Relaxed structures: Fm-3m Au(111) on I4/mcm CuAl2(101)

12 cells of Au(111) on 4 of CuAl2(101), with [10-1] along [010]; the film is strained by +3.0% and +1.6% in the plane and −3.0% along its normal. The learned potential PET-MAD placed the film on the substrate, for up to three pairs of terminations. DFT then relaxed up to 6 Å on each side of the interface, with the rest of the substrate held and the rest of the film rigid, and the same atoms of each slab alone.

The interface (Al56Au60Cu28), relaxed in r2SCAN+rVV10:
144
Lattice="-3.6867 4.721 0 -12.0909 -9.442 0 0 0 36" pbc="T T F"
Al -14.819 -5.69 6.537
Al -9.953 -5.69 6.537
Al -8.774 -0.969 6.537
Al -3.908 -0.969 6.537
Cu -14.004 -3.355 6.733
Cu -9.138 -3.355 6.733
Cu -7.959 1.366 6.733
Cu -3.093 1.366 6.733
Al -12.729 -7.466 7.109
Al -11.549 -2.745 7.109
Al -6.683 -2.745 7.109
Al -5.504 1.976 7.109
Al -12.805 -4.984 8.298
Al -7.938 -4.984 8.298
Al -6.759 -0.263 8.298
Al -1.893 -0.263 8.298
Cu -15.263 -4.357 8.654
Cu -10.396 -4.357 8.654
Cu -9.217 0.364 8.654
Cu -4.351 0.364 8.654
Al -10.39 -6.88 9.012
Al -9.21 -2.159 9.012
Al -4.344 -2.159 9.012
Al -3.165 2.562 9.012
Al -12.879 -7.489 10.164
Al -11.7 -2.768 10.164
Al -6.834 -2.768 10.164
Al -5.655 1.953 10.164
Cu -11.623 -5.285 10.527
Cu -10.444 -0.564 10.527
Cu -5.578 -0.564 10.527
Cu -4.398 4.157 10.527
Al -14.052 -4.609 10.852
Al -9.186 -4.609 10.852
Al -8.007 0.112 10.852
Al -3.141 0.112 10.852
Al -10.396 -6.909 12.037
Al -9.217 -2.188 12.037
Al -4.351 -2.188 12.037
Al -3.171 2.533 12.037
Cu -12.829 -6.219 12.377
Cu -7.963 -6.218 12.377
Cu -6.784 -1.498 12.377
Cu -1.918 -1.497 12.377
Al -11.569 -4.025 12.717
Al -6.703 -4.025 12.717
Al -5.524 0.696 12.717
Al -0.658 0.696 12.717
Al -14.075 -4.644 13.919
Al -9.21 -4.611 13.865
Al -8.048 0.146 13.867
Al -3.172 0.104 13.895
Cu -12.845 -2.449 14.224
Cu -7.983 -2.383 14.227
Cu -6.792 2.292 14.247
Cu -1.899 2.264 14.264
Al -11.554 -6.48 14.611
Al -10.437 -1.719 14.582
Al -5.556 -1.671 14.59
Al -4.345 2.927 14.585
Al -6.775 -4.028 15.738
Al -11.537 -4.025 15.758
Al -0.587 0.618 15.762
Al -5.572 0.717 15.91
Cu -9.172 -3.319 16.061
Cu -4.391 -3.298 16.105
Cu -13.975 -3.397 16.158
Cu -3.063 1.31 16.163
Al -9.072 -5.902 16.381
Al -3.068 -1.167 16.433
Al -7.992 -1.037 16.384
Al -13.777 -5.981 16.471
Al -4.361 2.904 17.519
Al -10.515 -1.779 17.734
Al -5.594 -1.658 17.69
Al -11.439 -6.612 17.842
Cu -15.136 -4.507 18.014
Cu -10.202 -4.335 17.962
Cu -5.726 -4.238 17.971
Cu -4.324 0.432 18.129
Al -12.665 -4.124 18.231
Al -7.954 -3.076 18.184
Al -1.742 0.822 18.219
Al -6.93 1.233 18.266
Au -7.685 -5.041 19.838
Au -3.806 -1.529 19.888
Au -4.691 3.614 19.979
Au -12.119 -7.787 20.113
Au -9.632 -2.637 20.093
Au -6.535 -2.206 20.114
Au -13.862 -5.387 20.192
Au -10.856 -5.282 20.206
Au -12.672 -2.762 20.31
Au -8.432 0.076 20.268
Au -2.951 1.347 20.289
Au -5.71 0.77 20.364
Au -13.559 -7.219 22.525
Au -15.461 -4.874 22.494
Au -9.418 -4.236 22.47
Au -6.522 -3.844 22.47
Au -11.229 -1.798 22.503
Au -8.32 -1.53 22.516
Au -5.439 -1.037 22.511
Au -2.569 -0.584 22.45
Au -10.615 -6.911 22.551
Au -12.412 -4.533 22.555
Au -7.343 1.396 22.55
Au -4.412 1.841 22.596
Au -12.179 -6.249 24.819
Au -9.242 -5.855 24.819
Au -14.022 -3.888 24.819
Au -11.085 -3.495 24.819
Au -8.148 -3.101 24.819
Au -5.212 -2.708 24.819
Au -9.992 -0.741 24.819
Au -7.055 -0.347 24.819
Au -4.118 0.046 24.819
Au -1.181 0.439 24.819
Au -5.961 2.406 24.819
Au -3.025 2.8 24.819
Au -11.921 -7.951 27.112
Au -13.764 -5.591 27.112
Au -10.827 -5.197 27.112
Au -7.89 -4.804 27.112
Au -12.671 -2.837 27.112
Au -9.734 -2.444 27.112
Au -6.797 -2.05 27.112
Au -3.86 -1.657 27.112
Au -8.64 0.31 27.112
Au -5.703 0.704 27.112
Au -2.767 1.097 27.112
Au -4.61 3.458 27.112
Au -13.511 -7.294 29.456
Au -10.574 -6.9 29.456
Au -15.354 -4.933 29.456
Au -12.418 -4.54 29.456
Au -9.481 -4.146 29.456
Au -6.544 -3.753 29.456
Au -11.324 -1.786 29.456
Au -8.387 -1.392 29.456
Au -5.45 -0.999 29.456
Au -2.514 -0.606 29.456
Au -7.294 1.361 29.456
Au -4.357 1.755 29.456

The strained slab of Fm-3m Au(111) alone (Au60), relaxed in r2SCAN+rVV10:
60
Lattice="-3.6867 4.721 0 -12.0909 -9.442 0 0 0 22.4" pbc="T T F"
Au -11.942 -7.991 6.564
Au -13.782 -5.63 6.564
Au -10.845 -5.236 6.565
Au -7.909 -4.846 6.566
Au -12.691 -2.878 6.566
Au -9.753 -2.485 6.565
Au -6.815 -2.09 6.565
Au -3.877 -1.695 6.567
Au -8.659 0.27 6.566
Au -5.722 0.663 6.565
Au -2.788 1.062 6.566
Au -4.629 3.419 6.565
Au -13.525 -7.326 8.903
Au -10.589 -6.934 8.903
Au -15.367 -4.965 8.902
Au -12.431 -4.573 8.905
Au -9.495 -4.179 8.904
Au -6.558 -3.786 8.904
Au -11.337 -1.819 8.903
Au -8.401 -1.425 8.903
Au -5.465 -1.032 8.904
Au -2.528 -0.637 8.904
Au -7.308 1.329 8.903
Au -4.372 1.723 8.904
Au -12.172 -6.267 11.199
Au -9.235 -5.874 11.199
Au -14.015 -3.907 11.199
Au -11.078 -3.513 11.199
Au -8.142 -3.12 11.199
Au -5.205 -2.727 11.199
Au -9.985 -0.76 11.199
Au -7.048 -0.366 11.199
Au -4.111 0.027 11.199
Au -1.174 0.421 11.199
Au -5.955 2.388 11.199
Au -3.018 2.781 11.199
Au -11.914 -7.97 13.492
Au -13.757 -5.61 13.492
Au -10.82 -5.216 13.492
Au -7.883 -4.823 13.492
Au -12.664 -2.856 13.492
Au -9.727 -2.462 13.492
Au -6.79 -2.069 13.492
Au -3.853 -1.675 13.492
Au -8.633 0.292 13.492
Au -5.697 0.685 13.492
Au -2.76 1.079 13.492
Au -4.603 3.439 13.492
Au -13.504 -7.312 15.836
Au -10.567 -6.919 15.836
Au -15.347 -4.952 15.836
Au -12.411 -4.559 15.836
Au -9.474 -4.165 15.836
Au -6.537 -3.772 15.836
Au -11.317 -1.805 15.836
Au -8.38 -1.411 15.836
Au -5.443 -1.018 15.836
Au -2.507 -0.624 15.836
Au -7.287 1.343 15.836
Au -4.35 1.736 15.836
